Relaxed crystal structures

NdYCl3 (C2/m), relaxed in r2SCAN+rVV10:
{"group": "C2/m", "cell": {"a": 15.147, "b": 3.886, "c": 10.319, "beta": 117.29}, "sites": [["Nd", "4i", 0.1392, 0, 0.2944], ["Y", "4i", 0.4096, 0, 0.0517], ["Cl", "4i", 0.0556, 0, 0.7428], ["Cl", "4i", 0.229, 0, 0.1121], ["Cl", "4i", 0.3473, 0, 0.4864]]}

NdScCl3 (C2/m), relaxed in r2SCAN+rVV10:
{"group": "C2/m", "cell": {"a": 15.266, "b": 3.681, "c": 10.36, "beta": 118.56}, "sites": [["Nd", "4i", 0.1379, 0, 0.2904], ["Sc", "4i", 0.4169, 0, 0.0456], ["Cl", "4i", 0.0574, 0, 0.7599], ["Cl", "4i", 0.2192, 0, 0.1058], ["Cl", "4i", 0.3482, 0, 0.4847]]}

NdScI3 (C2/m), relaxed in r2SCAN+rVV10:
{"group": "C2/m", "cell": {"a": 18.305, "b": 3.968, "c": 11.742, "beta": 121.62}, "sites": [["Nd", "4i", 0.1302, 0, 0.2772], ["Sc", "4i", 0.4323, 0, 0.0399], ["I", "4i", 0.0494, 0, 0.7517], ["I", "4i", 0.2132, 0, 0.1082], ["I", "4i", 0.3417, 0, 0.4854]]}

NdYBr3 (C2/m), relaxed in r2SCAN+rVV10:
{"group": "C2/m", "cell": {"a": 16.342, "b": 3.959, "c": 10.897, "beta": 118.89}, "sites": [["Nd", "4i", 0.137, 0, 0.2894], ["Y", "4i", 0.4169, 0, 0.0483], ["Br", "4i", 0.0521, 0, 0.7396], ["Br", "4i", 0.2267, 0, 0.114], ["Br", "4i", 0.3457, 0, 0.4859]]}

NdScBr3 (C2/m), relaxed in r2SCAN+rVV10:
{"group": "C2/m", "cell": {"a": 16.699, "b": 3.772, "c": 10.967, "beta": 120.62}, "sites": [["Nd", "4i", 0.1353, 0, 0.2854], ["Sc", "4i", 0.4254, 0, 0.0423], ["Br", "4i", 0.0521, 0, 0.756], ["Br", "4i", 0.2156, 0, 0.1077], ["Br", "4i", 0.3447, 0, 0.484]]}

NdYI3 (C2/m), relaxed in r2SCAN+rVV10:
{"group": "C2/m", "cell": {"a": 18.331, "b": 4.099, "c": 11.784, "beta": 121.02}, "sites": [["Nd", "4i", 0.1323, 0, 0.281], ["Y", "4i", 0.4272, 0, 0.0444], ["I", "4i", 0.0478, 0, 0.7384], ["I", "4i", 0.2201, 0, 0.1137], ["I", "4i", 0.3412, 0, 0.4868]]}
